Relaxed structures from a DFT study of one Se atom on free-standing pristine monolayer h-BN

They can include metastable forms, forms that only their symmetry keeps from distorting, and reference structures, such as a clean host or a free molecule. Many lattices were held, and may come from another functional. Learned potentials proposed many of the starting structures, and made any amorphous part.

A sheet (36 B, 36 N and 1 Se atoms), relaxed in r2SCAN+rVV10:
73
Lattice="14.9898 0 0 -7.4949 12.9816 0 0 0 14" pbc="T T F"
N 3.748 0.716 5.821
N 6.245 0.716 5.792
N 8.742 0.716 5.813
B 4.997 1.438 5.804
B 7.493 1.438 5.799
N 4.996 2.88 5.802
N 7.494 2.88 5.797
N 9.991 2.881 5.842
B 3.748 3.602 5.817
B 6.245 3.601 5.795
B 8.742 3.602 5.81
N -1.25 5.042 5.831
N 1.249 5.044 5.815
N 3.747 5.044 5.8
N 6.245 5.043 5.793
N 8.743 5.044 5.795
N 11.241 5.044 5.811
B -2.5 5.765 5.81
B 0 5.765 5.812
B 2.498 5.765 5.801
B 4.996 5.764 5.795
B 7.494 5.764 5.793
B 9.991 5.765 5.797
N -2.499 7.207 5.789
N -0.001 7.207 5.788
N 2.497 7.207 5.791
N 4.996 7.207 5.798
N 7.494 7.207 5.799
N 9.992 7.207 5.79
B -3.749 7.928 5.789
B -1.25 7.928 5.786
B 1.248 7.928 5.788
B 3.746 7.927 5.799
B 6.245 7.927 5.813
B 8.743 7.927 5.8
N -3.749 9.371 5.793
N -1.25 9.371 5.782
N 1.248 9.371 5.79
N 3.746 9.369 5.814
N 6.245 9.369 5.848
N 8.744 9.369 5.818
B -4.998 10.091 5.818
B -2.499 10.092 5.789
B -0.001 10.092 5.787
B 2.497 10.091 5.813
N -4.999 11.535 5.84
N -2.5 11.534 5.793
N -0.001 11.534 5.79
N 2.498 11.535 5.833
B -3.748 12.256 5.819
B -1.25 12.256 5.791
B 1.247 12.256 5.812
N 1.254 0.716 5.915
N 11.236 0.716 5.907
B 2.503 1.439 5.861
B 9.987 1.439 5.852
N 0.002 2.884 5.911
N 2.499 2.881 5.85
N 12.488 2.884 5.907
B -1.25 3.604 5.892
B 1.252 3.605 5.858
B 11.237 3.605 5.852
B 4.994 10.086 5.856
B 7.495 10.086 5.859
N 4.993 11.529 5.91
N 7.497 11.529 5.914
B -6.244 12.254 5.9
B 3.743 12.254 5.893
B 0.038 1.46 6.042
B 12.452 1.46 6.038
B 6.244 12.211 6.041
N 13.739 0.716 6.173
Se 13.736 0.719 8.218

A sheet (36 B, 36 N and 1 Se atoms), relaxed in r2SCAN+rVV10:
73
Lattice="14.9898 0 0 -7.4949 12.9816 0 0 0 14" pbc="T T F"
N 6.69 12.581 5.639
Se -0.939 2.038 5.689
B 0.157 0.489 6.074
B 6.392 11.86 6.796
N -0.206 3.295 6.894
N 1.293 0.501 6.95
B 12.409 1.758 7.011
N 11.319 0.815 7.151
B 2.431 1.4 7.192
N 2.389 2.883 7.185
B 1.153 3.697 7.223
N 5.034 11.482 7.242
B 3.834 12.287 7.235
B 3.666 3.603 7.442
N 3.699 0.728 7.511
N 8.771 0.765 7.529
B 4.958 1.454 7.547
B 10.026 1.493 7.487
N 4.939 2.899 7.518
N 2.552 11.597 7.483
B -6.211 12.142 7.543
N 6.232 0.749 7.621
B 7.493 1.469 7.616
N 12.441 3.04 7.618
B -1.325 3.833 7.585
N 3.697 5.045 7.621
N 7.53 11.443 7.643
B 1.284 12.298 7.563
N 7.467 2.909 7.709
B 6.198 3.617 7.689
N 1.205 5.084 7.695
B 2.463 5.79 7.734
B 2.518 10.148 7.676
B 4.998 10.094 7.654
N 0.023 11.585 7.733
B -1.243 12.292 7.746
N 9.981 2.92 7.776
N 6.209 5.052 7.833
B 4.953 5.765 7.785
B 3.731 7.95 7.835
N 1.262 9.432 7.838
N 3.742 9.393 7.75
B -3.757 12.277 7.783
B 8.713 3.627 7.87
B 11.192 3.684 7.939
N 2.478 7.234 7.85
N 4.966 7.206 7.884
B 1.251 7.987 7.927
N 6.229 9.364 7.919
B 0.01 10.146 7.888
N -4.983 11.53 7.946
N -2.495 11.576 7.902
B -0.008 5.835 7.977
B 7.456 5.773 8.037
B 6.216 7.929 8.002
B 7.495 10.066 7.993
N -1.27 5.143 8.125
N 8.715 5.057 8.089
N 0.003 7.271 8.082
N -1.239 9.431 8.098
B -2.498 10.141 8.108
N 7.465 7.211 8.153
B -1.248 7.989 8.201
B -5.002 10.107 8.195
N 11.214 5.087 8.251
B -2.523 5.831 8.291
B 9.956 5.794 8.256
B 8.717 7.939 8.282
N -3.743 9.411 8.282
N 8.735 9.376 8.262
N 9.973 7.232 8.361
N -2.503 7.267 8.358
B -3.762 7.971 8.36
